Relaxed structures from a DFT study of an O vacancy in amorphous In-Zn oxide (In:Zn = 1:2)

They can include metastable forms and reference structures, such as a clean host or a free molecule. Learned potentials proposed many of the starting structures, and made any amorphous part.

A periodic cell (In24O83Zn48), relaxed in r2SCAN:
155
Lattice="12.4766 0 0 0 12.4766 0 0 0 12.4766" pbc="T T T"
O 10.816 6.582 0.014
O 9.584 9.188 0.105
O 8.631 0.507 0.157
O 2.72 9.795 0.225
O 11.273 11.566 0.241
O 0.218 2.518 0.504
In 0.787 10.584 0.543
In 6.501 12.394 0.555
In 7.387 9.145 0.749
Zn 8.906 2.212 1.113
O 0.961 5.408 1.128
Zn 9.985 5.258 1.183
O 5.245 9.214 1.18
Zn 10.788 8.099 1.299
O 4.456 12.136 1.356
In 3.415 5.089 1.528
In 7.404 5.594 1.481
In 9.631 11.649 1.53
O 4.263 3.019 1.567
O 0.124 8.837 1.595
O 3.029 7.184 1.735
Zn 3.742 10.371 1.824
O 5.406 5.74 1.993
Zn 1.072 7.162 2.037
O 7.765 10.861 1.956
O 7.873 3.494 2.168
In 0.281 3.732 2.239
O 6.66 0.96 2.55
O 9.946 1.115 2.513
Zn 6.014 2.856 2.503
O 0.825 11.567 2.516
In 4.991 7.692 2.617
O 7.173 8.103 2.731
O 10.922 4.626 2.775
Zn 3.029 2.308 3.053
O 2.361 4.17 3.143
In 11.844 0.434 3.247
O 10.589 7.867 3.226
O 0.831 1.989 3.277
Zn 5.165 12.435 3.277
Zn 11.964 9.559 3.4
O 10.648 11.032 3.352
Zn 9.126 4.021 3.63
O 3.171 9.922 3.627
Zn 7.21 9.954 3.613
Zn 8.204 1.06 3.69
Zn 8.714 7.548 3.822
O 0.878 6.956 3.95
O 3.494 0.68 3.983
Zn 2.108 11.632 3.958
O 5.602 3.495 4.253
In 11.295 6.207 4.423
Zn 1.715 5.274 4.537
O 4.585 6.973 4.512
Zn 2.008 8.502 4.495
O 5.876 10.987 4.494
Zn 5.088 5.184 4.628
O 9.112 5.755 4.621
O 8.642 2.63 4.89
O 8.456 9.183 4.939
Zn 9.584 10.778 4.989
O 0.464 9.627 5.098
Zn 0.634 2.502 5.164
O 12.414 4.398 5.166
O 11.665 1.065 5.31
Zn 4.392 10.037 5.281
O 8.47 12.364 5.269
Zn 6.744 2.889 5.672
Zn 9.791 1.371 5.819
O 1.74 12.039 5.915
In 3.74 0.885 6.11
O 5.787 1.292 6.104
O 2.3 2.523 6.203
O 2.355 5.842 6.19
O 3.133 8.825 6.17
Zn 8.507 5.255 6.391
O 11.416 7.15 6.359
Zn 11.566 9.057 6.446
Zn 4.228 6.911 6.499
In 6.646 11.942 6.48
Zn 12.246 12.071 6.469
Zn 7.61 8.742 6.602
O 10.758 10.807 6.616
O 4.819 4.956 6.694
O 4.495 11.389 6.795
Zn 3.062 4.174 6.972
Zn 11.792 4.207 6.971
In 1.877 10.27 7.058
O 5.847 8.014 7.248
O 7.381 3.885 7.251
In 1.146 7.003 7.326
O 8.523 7.049 7.31
O 9.998 4.484 7.522
O 7.845 10.512 7.506
O 9.775 1.125 7.753
Zn 1.471 1.415 7.784
O 0.497 8.883 7.943
Zn 9.489 11.6 7.887
O 0.066 2.748 8.09
Zn 8.89 2.918 8.084
O 3.308 1.056 8.293
Zn 5.754 4.338 8.284
In 10.378 6.524 8.297
O 12.39 5.701 8.374
O 3.047 7.25 8.397
Zn 4.26 8.715 8.371
O 0.286 12.404 8.418
In 7.045 7.114 8.813
Zn 11.399 1.327 8.852
O 6.442 12.391 8.853
O 2.729 4.268 8.963
O 2.599 10.553 8.957
In 4.35 11.764 8.965
Zn 0.803 4.193 9.195
Zn 3.52 2.526 9.502
O 5.28 9.801 9.486
O 5.581 5.892 9.598
O 5.381 3.058 9.695
In 7.287 10.541 9.662
O 10.824 8.014 9.817
Zn 6.5 1.474 9.928
O 8.35 2.36 9.895
O 8.741 5.795 9.9
Zn 0.341 8.347 9.896
O 7.961 8.583 9.94
O 9.335 11.464 9.902
Zn 1.219 11.444 9.983
In 3.335 6.079 10.087
O 11.102 1.452 10.749
Zn 9.24 0.813 10.818
O 0.142 10.005 10.898
In 8.131 4.107 10.959
O 0.259 4.308 10.993
O 1.471 7.137 10.98
In 10.592 10.26 11.031
O 4.324 11.831 11.037
In 9.259 7.419 11.187
O 4.314 7.651 11.332
O 3.086 2.128 11.393
Zn 5.839 6.467 11.533
In 4.661 9.83 11.548
Zn 11.313 3.205 11.612
O 6.761 10.619 11.789
O 1.416 12.266 11.796
O 6.256 1.616 11.877
In 4.916 3.186 11.947
Zn 1.749 3.404 11.909
O 3.389 4.803 11.876
Zn 0.143 6.04 11.895
O 6.511 4.648 12.115
Zn 12.288 0.765 12.184
Zn 3.268 0.347 12.252
O 9.644 3.682 12.404
O 7.439 7.218 12.38
Zn 2.655 7.869 12.397

A periodic cell (In24O83Zn48), relaxed in HSE06:
155
Lattice="12.4766 0 0 0 12.4766 0 0 0 12.4766" pbc="T T T"
O 9.582 9.185 0.071
O 8.624 0.511 0.167
O 2.705 9.796 0.226
O 11.261 11.592 0.294
O 0.221 2.537 0.506
In 0.784 10.591 0.563
In 6.492 12.395 0.561
In 7.381 9.142 0.74
Zn 8.908 2.22 1.114
O 0.956 5.406 1.113
Zn 9.973 5.276 1.183
O 5.236 9.197 1.171
Zn 10.789 8.092 1.262
O 4.464 12.121 1.364
In 3.427 5.087 1.53
In 7.413 5.596 1.459
O 4.261 3.026 1.568
O 0.117 8.839 1.579
In 9.607 11.685 1.568
O 3.034 7.171 1.725
Zn 3.74 10.358 1.819
O 7.769 10.849 1.945
O 5.415 5.739 1.956
Zn 1.076 7.154 2.03
O 7.871 3.47 2.174
In 0.274 3.747 2.232
O 9.953 1.123 2.527
Zn 6.017 2.851 2.509
O 0.829 11.615 2.5
O 6.654 0.944 2.558
In 5.006 7.669 2.596
O 7.164 8.119 2.717
O 10.932 4.637 2.769
Zn 3.018 2.314 3.06
O 2.353 4.182 3.13
O 10.574 7.851 3.194
In 11.842 0.436 3.253
O 0.805 2.008 3.267
Zn 5.151 12.434 3.284
Zn 11.891 9.523 3.382
O 10.632 11.044 3.353
Zn 9.117 4.023 3.623
O 3.158 9.938 3.622
Zn 7.204 9.954 3.609
Zn 8.195 1.081 3.702
Zn 8.703 7.546 3.807
O 0.856 6.962 3.935
O 3.482 0.685 4.001
Zn 2.087 11.623 3.97
O 5.621 3.489 4.262
In 11.286 6.21 4.412
Zn 1.687 5.285 4.528
O 4.665 6.976 4.501
Zn 1.957 8.541 4.487
O 5.869 10.979 4.505
O 9.119 5.754 4.618
Zn 5.126 5.178 4.66
O 8.656 2.631 4.907
O 8.447 9.182 4.935
O 0.417 9.654 5.041
Zn 9.578 10.779 5.004
Zn 0.634 2.497 5.156
O 12.407 4.392 5.153
O 11.678 1.035 5.311
Zn 4.374 10.025 5.266
O 8.458 12.364 5.275
Zn 6.743 2.862 5.686
Zn 9.801 1.351 5.82
O 1.748 11.99 5.947
In 3.736 0.87 6.121
O 5.775 1.265 6.119
O 3.106 8.799 6.136
O 2.304 2.507 6.201
O 2.362 5.847 6.172
O 11.431 7.153 6.338
Zn 8.524 5.244 6.39
Zn 11.614 9.064 6.443
Zn 4.237 6.922 6.473
In 6.628 11.922 6.471
Zn 12.256 12.024 6.467
Zn 7.643 8.74 6.623
O 10.744 10.793 6.633
O 4.812 4.955 6.695
O 4.469 11.368 6.806
Zn 3.053 4.18 6.969
Zn 11.805 4.206 6.964
In 1.976 10.261 7.115
O 7.378 3.889 7.25
In 1.188 7.008 7.328
O 8.549 7.037 7.304
O 5.883 7.984 7.274
O 10.011 4.486 7.531
O 7.828 10.53 7.509
O 9.77 1.138 7.759
Zn 1.471 1.397 7.78
O 0.547 8.884 7.924
Zn 9.479 11.608 7.895
O 0.075 2.744 8.082
Zn 8.881 2.928 8.095
In 10.417 6.513 8.249
O 3.312 1.052 8.298
Zn 5.75 4.351 8.29
O 12.431 5.688 8.318
O 3.072 7.239 8.402
O 0.274 12.408 8.419
Zn 4.375 8.608 8.463
Zn 11.403 1.333 8.848
In 7.106 7.075 8.819
O 6.427 12.385 8.876
O 2.736 4.269 8.968
O 2.592 10.589 9.015
In 4.35 11.763 8.984
Zn 0.808 4.191 9.184
Zn 3.523 2.524 9.511
O 5.282 9.82 9.515
O 5.585 5.918 9.586
O 5.375 3.066 9.702
In 7.281 10.541 9.67
O 10.846 7.905 9.769
Zn 6.491 1.484 9.937
O 8.338 2.384 9.911
O 8.707 5.793 9.908
Zn 0.306 8.363 9.898
O 7.99 8.596 9.892
O 9.319 11.481 9.917
Zn 1.176 11.453 9.994
In 3.329 6.072 10.094
Zn 9.233 0.844 10.828
O 11.107 1.442 10.753
O 0.075 10.019 10.904
In 8.137 4.123 10.981
O 0.261 4.304 10.977
O 1.469 7.145 10.968
In 10.564 10.367 11.111
O 4.327 11.829 11.051
In 9.274 7.434 11.15
O 4.309 7.665 11.304
O 3.085 2.139 11.404
Zn 5.842 6.477 11.521
Zn 11.321 3.202 11.605
In 4.657 9.843 11.564
O 6.758 10.621 11.797
O 1.398 12.257 11.815
O 6.234 1.607 11.889
Zn 1.751 3.426 11.918
O 3.397 4.81 11.881
Zn 0.139 6.038 11.874
In 4.916 3.187 11.953
O 6.505 4.645 12.104
Zn 3.259 0.347 12.244
Zn 12.292 0.781 12.208
O 7.439 7.249 12.336
O 9.651 3.678 12.393
Zn 2.666 7.872 12.384
O 10.811 6.583 12.465

A periodic cell (In24O83Zn48), relaxed in r2SCAN:
155
Lattice="12.4766 0 0 0 12.4766 0 0 0 12.4766" pbc="T T T"
O 10.926 6.63 0.023
O 8.705 0.514 0.135
O 9.626 9.231 0.16
O 2.82 9.84 0.231
O 11.357 11.535 0.215
In 0.861 10.549 0.495
In 6.573 12.449 0.537
O 0.159 2.471 0.551
In 7.412 9.179 0.788
Zn 8.985 2.221 1.078
Zn 9.936 5.313 1.057
O 5.291 9.192 1.173
Zn 10.862 8.147 1.324
O 1.11 5.234 1.353
O 4.549 12.173 1.361
In 7.376 5.614 1.512
In 9.712 11.624 1.493
O 4.352 3.037 1.633
In 3.431 5.092 1.618
O 0.234 8.804 1.615
O 3.048 7.208 1.776
Zn 3.849 10.405 1.824
O 5.403 5.819 2.015
O 7.831 10.898 1.975
O 7.964 3.527 2.09
Zn 1.131 7.125 2.145
In 0.045 3.655 2.308
O 10.073 1.116 2.468
O 0.957 11.517 2.519
O 6.753 1.03 2.555
Zn 6.109 2.923 2.594
O 10.797 4.727 2.662
In 4.983 7.735 2.704
O 7.154 8.148 2.831
Zn 3.097 2.32 3.044
In 11.981 0.413 3.165
O 1.045 2.031 3.189
O 10.667 7.901 3.244
Zn 5.27 0.012 3.279
O 10.787 11.022 3.316
Zn 12.181 9.603 3.413
Zn 9.074 4.106 3.628
O 3.007 4.277 3.612
Zn 8.325 1.1 3.667
O 3.352 9.893 3.651
Zn 7.298 10.014 3.653
Zn 8.775 7.602 3.816
O 3.596 0.694 4.008
Zn 2.256 11.597 3.959
O 0.973 6.851 4.056
O 6.138 3.936 4.212
In 11.336 6.229 4.4
O 4.155 6.986 4.527
O 5.996 11.085 4.524
Zn 4.676 5.022 4.555
Zn 1.671 5.136 4.64
O 9.179 5.823 4.631
Zn 2.345 8.315 4.554
O 12.314 4.162 4.752
O 8.768 2.663 4.881
O 8.577 9.236 4.94
Zn 9.715 10.82 4.951
Zn 0.794 2.39 5.11
O 0.689 9.474 5.105
O 11.785 1.045 5.219
O 8.593 12.403 5.248
Zn 4.513 10.154 5.327
Zn 6.89 3.004 5.68
Zn 9.928 1.408 5.772
O 1.808 12.035 5.871
In 3.831 0.933 6.137
O 5.882 1.426 6.065
O 2.346 2.476 6.241
O 3.347 8.93 6.307
Zn 8.632 5.345 6.407
O 11.504 7.098 6.396
Zn 11.665 9.03 6.41
Zn 4.527 6.951 6.502
In 6.766 12.066 6.485
Zn 12.337 12.129 6.481
O 1.408 5.205 6.569
Zn 7.76 8.81 6.618
O 10.886 10.81 6.583
Zn 11.993 4.197 6.728
O 4.634 4.961 6.663
O 4.636 11.515 6.8
In 1.87 10.267 6.995
Zn 2.953 4.165 7.144
O 5.99 8.042 7.202
O 7.479 4.023 7.293
In 1.161 7.031 7.415
O 8.637 7.121 7.358
O 10.231 4.543 7.457
O 7.938 10.579 7.504
O 9.883 1.174 7.704
Zn 1.535 1.506 7.87
Zn 9.611 11.622 7.872
O 0.531 8.927 7.961
O 0.124 2.885 8.113
Zn 9.038 3.01 8.054
Zn 5.757 4.377 8.234
O 3.376 1.111 8.339
O 3.139 7.149 8.286
Zn 4.192 8.802 8.299
O 0.356 0.001 8.412
In 10.441 6.57 8.364
Zn 11.472 1.416 8.836
In 7.099 7.152 8.814
O 6.514 12.439 8.848
O 2.674 10.566 8.877
O 12.436 6.209 8.955
In 4.412 11.799 8.955
O 2.675 4.278 9.116
Zn 0.691 4.412 9.214
O 5.317 9.81 9.428
Zn 3.539 2.558 9.593
O 5.628 5.916 9.559
In 7.339 10.576 9.649
O 5.408 3.108 9.675
O 8.419 2.401 9.834
Zn 6.547 1.542 9.895
O 8.827 5.834 9.912
O 10.733 8.243 9.889
O 9.406 11.481 9.88
Zn 0.288 8.182 9.969
O 7.914 8.601 10.014
Zn 1.282 11.382 9.95
In 3.36 6.095 10.122
O 11.147 1.466 10.723
Zn 9.284 0.826 10.776
In 8.137 4.128 10.921
O 0.242 9.947 10.889
In 10.662 10.214 10.977
O 4.389 11.849 11.025
O 0.326 4.299 11.085
O 1.568 7.12 11.117
In 9.27 7.461 11.24
O 4.365 7.677 11.303
O 3.14 2.138 11.487
Zn 5.884 6.506 11.521
In 4.737 9.842 11.514
Zn 11.344 3.201 11.609
O 6.81 10.652 11.793
O 1.469 12.257 11.758
O 6.338 1.679 11.856
In 4.963 3.221 12
Zn 1.782 3.387 11.994
O 3.449 4.821 11.952
Zn 0.269 5.996 12.036
Zn 12.329 0.741 12.137
O 6.544 4.697 12.104
Zn 3.315 0.325 12.255
O 9.663 3.71 12.341
O 7.473 7.244 12.434
Zn 2.758 7.905 12.459

A periodic cell (In24O83Zn48), relaxed in HSE06:
155
Lattice="12.4766 0 0 0 12.4766 0 0 0 12.4766" pbc="T T T"
O 10.934 6.625 0.018
O 8.7 0.514 0.141
O 9.625 9.217 0.142
O 2.803 9.833 0.233
O 11.343 11.521 0.215
O 0.17 2.457 0.546
In 0.854 10.554 0.502
In 6.575 12.447 0.552
In 7.401 9.183 0.779
Zn 8.996 2.222 1.078
Zn 9.933 5.331 1.088
O 5.283 9.178 1.171
O 1.128 5.218 1.341
Zn 10.871 8.14 1.304
O 4.556 12.151 1.358
In 7.405 5.614 1.486
In 9.716 11.635 1.497
O 4.341 3.047 1.628
In 3.452 5.09 1.615
O 0.238 8.806 1.615
O 3.059 7.192 1.768
Zn 3.842 10.386 1.817
O 5.429 5.812 1.967
O 7.853 10.883 1.961
O 7.965 3.487 2.104
Zn 1.144 7.114 2.14
In 0.054 3.653 2.272
O 10.089 1.1 2.467
O 0.963 11.58 2.487
O 6.743 1.009 2.557
Zn 6.112 2.918 2.586
O 10.834 4.716 2.673
In 5.012 7.705 2.675
O 7.153 8.163 2.822
Zn 3.091 2.342 3.066
In 11.977 0.41 3.175
O 1.022 2.061 3.195
O 10.678 7.885 3.238
Zn 5.254 0.003 3.277
O 10.789 11.019 3.314
Zn 12.124 9.545 3.424
Zn 9.074 4.108 3.62
O 2.999 4.301 3.609
Zn 7.299 10.013 3.644
Zn 8.318 1.114 3.664
O 3.331 9.925 3.655
Zn 8.775 7.595 3.804
O 3.594 0.71 4.021
O 0.966 6.863 4.046
Zn 2.236 11.615 3.954
O 6.103 3.903 4.217
In 11.334 6.223 4.411
O 4.204 7 4.502
Zn 2.337 8.338 4.537
O 5.994 11.074 4.523
Zn 4.671 5.02 4.57
Zn 1.655 5.151 4.642
O 9.189 5.819 4.636
O 12.305 4.188 4.803
O 8.772 2.662 4.882
O 8.578 9.233 4.935
Zn 9.712 10.824 4.954
Zn 0.774 2.408 5.114
O 0.668 9.475 5.101
O 11.781 1.036 5.215
O 8.584 12.402 5.242
Zn 4.498 10.156 5.321
Zn 6.889 2.994 5.677
Zn 9.92 1.396 5.774
O 1.795 12.014 5.877
In 3.839 0.938 6.142
O 5.883 1.411 6.083
O 2.351 2.472 6.234
O 3.335 8.912 6.296
Zn 8.645 5.354 6.423
O 11.496 7.086 6.404
Zn 11.673 9.021 6.423
Zn 4.545 6.976 6.484
In 6.755 12.054 6.466
Zn 12.326 12.116 6.478
O 1.432 5.235 6.573
Zn 7.776 8.82 6.624
O 10.873 10.802 6.591
O 4.629 4.986 6.668
Zn 11.987 4.232 6.762
O 4.63 11.518 6.793
In 1.876 10.252 6.98
Zn 2.953 4.172 7.146
O 5.995 8.06 7.205
O 7.475 4.021 7.283
In 1.163 7.027 7.447
O 8.633 7.122 7.384
O 10.222 4.554 7.493
O 7.921 10.601 7.501
O 9.881 1.183 7.71
Zn 1.541 1.492 7.852
Zn 9.599 11.625 7.879
O 0.544 8.921 7.955
O 0.138 2.889 8.107
Zn 9.019 3.013 8.066
Zn 5.768 4.397 8.239
O 3.382 1.11 8.336
O 3.126 7.16 8.315
Zn 4.17 8.807 8.323
O 0.359 0.002 8.404
In 10.433 6.571 8.385
Zn 11.485 1.419 8.827
In 7.089 7.198 8.822
O 2.68 10.558 8.849
O 12.425 6.192 8.948
In 4.413 11.793 8.946
O 6.5 12.435 8.872
O 2.689 4.284 9.121
Zn 0.708 4.404 9.223
O 5.32 9.806 9.438
Zn 3.553 2.556 9.596
O 5.646 5.941 9.55
O 5.409 3.119 9.675
In 7.327 10.588 9.655
Zn 6.545 1.556 9.903
O 8.416 2.418 9.859
O 8.845 5.841 9.935
O 10.734 8.232 9.899
Zn 1.29 11.365 9.946
O 9.405 11.471 9.891
Zn 0.283 8.188 9.982
O 7.949 8.632 9.982
In 3.362 6.098 10.126
O 11.152 1.458 10.716
Zn 9.293 0.823 10.783
In 8.181 4.146 10.943
O 0.223 9.954 10.891
In 10.651 10.204 10.979
O 4.337 11.813 11.003
O 0.338 4.285 11.086
O 1.565 7.114 11.115
In 9.26 7.468 11.245
O 4.359 7.681 11.291
O 3.153 2.144 11.49
Zn 5.875 6.492 11.523
In 4.731 9.841 11.516
Zn 11.358 3.184 11.61
O 6.789 10.657 11.799
O 1.463 12.243 11.756
O 6.294 1.647 11.861
In 4.974 3.222 12
Zn 1.797 3.39 11.999
O 3.478 4.829 11.95
Zn 0.265 5.984 12.021
Zn 12.327 0.725 12.131
O 6.565 4.68 12.088
Zn 3.315 0.323 12.243
O 9.688 3.706 12.35
O 7.447 7.282 12.391
Zn 2.766 7.903 12.452

A periodic cell (In24O83Zn48), relaxed in r2SCAN:
155
Lattice="12.4766 0 0 0 12.4766 0 0 0 12.4766" pbc="T T T"
O 9.533 9.143 0.131
O 8.703 0.608 0.214
O 2.7 9.812 0.219
O 11.234 11.468 0.226
In 6.58 0.011 0.6
In 0.781 10.594 0.552
O 11.941 6.468 0.662
In 7.313 9.196 0.793
O 11.712 2.214 0.863
Zn 10.514 5.164 1.01
O 9.216 6.547 0.971
Zn 9.324 2.321 1.15
O 5.192 9.279 1.229
O 1.586 4.398 1.269
O 4.487 12.231 1.334
In 7.359 5.701 1.37
Zn 10.75 8.002 1.357
O 0.086 8.945 1.646
In 9.658 11.659 1.57
O 4.408 3.074 1.68
In 3.495 5.068 1.744
O 2.884 7.125 1.697
Zn 3.72 10.486 1.789
Zn 0.896 7.068 1.875
O 8.054 3.739 2.014
O 5.424 5.872 2.026
O 7.764 10.921 1.972
In 0.078 3.515 2.256
O 0.937 11.71 2.46
O 6.702 1.103 2.574
O 9.921 1.071 2.648
Zn 6.205 3.026 2.558
In 4.91 7.779 2.65
O 7.141 8.141 2.791
O 10.897 4.587 2.851
Zn 3.062 2.418 3.147
In 11.908 0.458 3.218
Zn 5.187 0.089 3.255
O 1.009 2.039 3.342
O 10.63 7.911 3.342
O 10.751 11.033 3.378
Zn 12.019 9.491 3.459
O 3.234 9.932 3.603
Zn 8.219 1.06 3.742
Zn 9.011 4.101 3.681
Zn 7.22 10.012 3.654
O 3.035 4.315 3.796
O 0.902 6.758 3.814
Zn 8.748 7.626 3.859
Zn 2.168 11.654 3.942
O 3.536 0.737 4.038
O 6.245 4.021 4.194
In 11.317 6.174 4.404
O 4.113 7.023 4.44
Zn 2.258 8.275 4.402
O 5.929 11.136 4.48
Zn 4.729 5.026 4.586
O 9.102 5.821 4.632
O 8.704 2.646 4.92
Zn 1.763 5.345 4.855
O 8.475 9.255 4.959
Zn 9.656 10.808 4.991
O 0.657 9.393 5.085
Zn 0.666 2.5 5.222
O 12.436 4.354 5.216
Zn 4.447 10.2 5.229
O 11.724 1.055 5.291
O 8.511 12.372 5.309
Zn 6.818 2.986 5.676
Zn 9.858 1.382 5.8
O 1.751 11.985 5.891
O 5.812 1.417 6.078
In 3.762 0.947 6.161
O 3.419 8.946 6.247
O 2.29 2.525 6.301
Zn 8.54 5.344 6.426
Zn 4.452 6.992 6.421
O 11.403 7.045 6.367
Zn 11.623 8.942 6.396
In 6.689 12.049 6.524
Zn 12.292 12.066 6.471
O 4.594 4.996 6.637
O 10.854 10.734 6.612
Zn 7.759 8.776 6.671
O 4.545 11.505 6.801
In 1.855 10.147 6.921
Zn 11.755 4.218 7.006
Zn 2.823 4.317 6.984
In 1.18 6.763 7.134
O 5.999 7.969 7.214
O 7.348 4.002 7.287
O 8.64 7.101 7.411
O 7.882 10.56 7.528
O 9.971 4.474 7.589
O 9.748 1.11 7.724
Zn 1.464 1.45 7.845
O 0.581 8.696 7.837
Zn 9.561 11.565 7.895
O 0.037 2.762 8.128
Zn 8.833 2.918 8.071
Zn 5.664 4.389 8.23
O 3.125 7.21 8.188
Zn 4.333 8.751 8.201
O 3.285 1.054 8.37
O 12.396 5.676 8.444
O 0.27 12.444 8.406
In 10.399 6.467 8.464
Zn 11.348 1.333 8.812
O 6.41 12.394 8.84
In 7.091 7.114 8.878
O 2.438 10.439 8.946
In 4.288 11.718 8.94
O 2.677 4.283 8.979
Zn 0.753 4.145 9.288
O 5.278 9.819 9.423
O 5.535 5.93 9.533
Zn 3.51 2.555 9.556
O 5.37 3.1 9.672
Zn 1.19 8.781 9.689
In 7.298 10.563 9.671
Zn 6.448 1.492 9.877
O 8.334 2.296 9.874
O 8.087 8.63 9.914
O 9.39 11.414 9.925
O 8.586 5.787 9.951
In 3.349 6.155 9.962
Zn 1.165 11.59 9.985
O 10.862 7.462 10.334
O 11.104 1.443 10.697
Zn 9.253 0.768 10.835
O 1.604 7.234 10.81
O 0.152 10.018 10.806
In 8.095 4.032 10.937
O 4.146 11.816 10.986
O 0.273 4.409 11.11
In 10.601 10.118 11.071
Zn 12.344 6.44 11.227
O 4.255 7.779 11.232
In 8.992 7.343 11.39
O 3.038 2.284 11.474
In 4.642 9.861 11.527
Zn 11.382 3.166 11.555
Zn 5.565 6.351 11.56
O 6.196 1.593 11.82
O 6.717 10.685 11.795
O 1.357 12.347 11.815
Zn 1.952 3.84 11.948
O 3.682 5.022 11.859
In 4.938 3.21 12.012
O 6.544 4.641 12.128
Zn 3.242 0.439 12.24
Zn 12.165 0.713 12.209
O 9.711 3.817 12.261
O 7.037 7.351 12.321
Zn 2.674 7.853 12.395

A periodic cell (In24O83Zn48), relaxed in HSE06:
155
Lattice="12.4766 0 0 0 12.4766 0 0 0 12.4766" pbc="T T T"
O 9.538 9.13 0.092
O 8.697 0.616 0.228
O 2.688 9.811 0.228
O 11.222 11.485 0.268
In 6.578 0.007 0.604
In 0.781 10.608 0.573
O 11.959 6.46 0.668
In 7.306 9.187 0.779
O 11.692 2.236 0.857
O 9.211 6.549 0.936
Zn 10.509 5.175 1.022
Zn 9.338 2.333 1.148
O 5.189 9.249 1.228
O 1.619 4.324 1.283
In 7.368 5.695 1.334
Zn 10.753 7.995 1.34
O 4.502 12.209 1.339
O 0.077 8.961 1.639
In 9.645 11.689 1.6
O 4.419 3.079 1.67
In 3.503 5.06 1.735
O 2.883 7.1 1.682
Zn 3.73 10.463 1.789
Zn 0.896 7.092 1.886
O 8.068 3.759 2.013
O 5.439 5.859 1.991
O 7.774 10.903 1.951
In 0.074 3.507 2.248
O 0.914 11.722 2.477
O 6.707 1.098 2.574
Zn 6.215 3.029 2.551
In 4.936 7.745 2.633
O 9.932 1.077 2.661
O 7.148 8.139 2.775
O 10.918 4.591 2.851
Zn 3.052 2.429 3.144
Zn 5.186 0.089 3.256
In 11.896 0.45 3.252
O 0.984 2.038 3.342
O 10.631 7.901 3.329
O 10.731 11.041 3.391
Zn 12 9.494 3.454
O 3.22 9.962 3.61
Zn 7.215 10.005 3.64
Zn 9.017 4.105 3.687
Zn 8.217 1.069 3.754
O 3.044 4.326 3.787
O 0.896 6.787 3.818
Zn 8.752 7.628 3.859
O 3.538 0.75 4.047
Zn 2.158 11.669 3.955
O 6.24 4.005 4.193
In 11.321 6.183 4.408
O 4.154 7.034 4.426
Zn 2.256 8.303 4.413
O 5.932 11.13 4.481
Zn 4.734 5.021 4.588
O 9.115 5.822 4.633
Zn 1.759 5.358 4.828
O 8.71 2.646 4.924
O 8.461 9.252 4.959
Zn 9.642 10.806 5.013
O 0.642 9.413 5.086
Zn 0.668 2.507 5.221
O 12.44 4.361 5.21
Zn 4.436 10.209 5.225
O 11.723 1.05 5.304
O 8.502 12.374 5.32
Zn 6.818 2.984 5.68
Zn 9.854 1.375 5.811
O 1.742 11.971 5.913
O 5.815 1.408 6.088
In 3.776 0.951 6.163
O 3.409 8.944 6.24
O 2.304 2.515 6.292
Zn 8.552 5.351 6.432
Zn 4.455 6.989 6.416
O 11.39 7.044 6.367
Zn 11.64 8.94 6.402
In 6.679 12.043 6.522
Zn 12.28 12.054 6.483
O 4.601 4.993 6.632
O 10.839 10.728 6.631
Zn 7.764 8.78 6.683
O 4.543 11.511 6.799
In 1.866 10.141 6.929
Zn 11.77 4.232 7.006
Zn 2.845 4.297 6.996
In 1.204 6.761 7.133
O 6.001 7.965 7.222
O 7.353 4.005 7.283
O 8.643 7.102 7.422
O 7.867 10.573 7.531
O 9.982 4.478 7.597
O 9.752 1.121 7.737
Zn 1.472 1.43 7.83
O 0.599 8.685 7.828
Zn 9.546 11.575 7.907
O 0.057 2.762 8.115
Zn 8.832 2.93 8.079
Zn 5.675 4.399 8.236
O 3.134 7.204 8.192
Zn 4.344 8.739 8.207
O 3.295 1.055 8.365
O 12.415 5.671 8.415
In 10.414 6.459 8.439
O 0.268 12.448 8.414
Zn 11.364 1.347 8.814
In 7.094 7.113 8.876
O 2.428 10.446 8.94
In 4.281 11.716 8.937
O 6.394 12.386 8.853
O 2.69 4.286 8.987
Zn 0.766 4.152 9.274
O 5.267 9.829 9.425
O 5.531 5.945 9.527
Zn 3.525 2.554 9.558
O 5.376 3.104 9.674
Zn 1.141 8.775 9.698
In 7.278 10.561 9.672
Zn 6.447 1.495 9.882
O 8.325 2.317 9.886
O 8.547 5.792 9.949
O 8.067 8.635 9.902
O 9.362 11.428 9.941
In 3.351 6.161 9.961
Zn 1.158 11.58 9.992
O 10.86 7.363 10.311
O 11.102 1.441 10.699
Zn 9.244 0.794 10.844
O 1.604 7.231 10.804
O 0.107 10.026 10.807
In 8.104 4.051 10.936
O 4.111 11.787 10.974
O 0.291 4.383 11.1
In 10.58 10.206 11.117
Zn 12.354 6.411 11.232
O 4.258 7.787 11.224
In 8.999 7.352 11.357
O 3.058 2.276 11.473
Zn 11.376 3.17 11.547
In 4.635 9.859 11.523
Zn 5.57 6.351 11.551
O 6.164 1.565 11.823
O 3.692 5.019 11.847
O 6.699 10.678 11.799
O 1.34 12.34 11.834
Zn 1.969 3.831 11.945
In 4.945 3.206 12.011
O 6.549 4.625 12.119
Zn 3.246 0.43 12.23
Zn 12.155 0.722 12.225
O 9.712 3.832 12.249
O 7.048 7.351 12.306
Zn 2.685 7.854 12.388
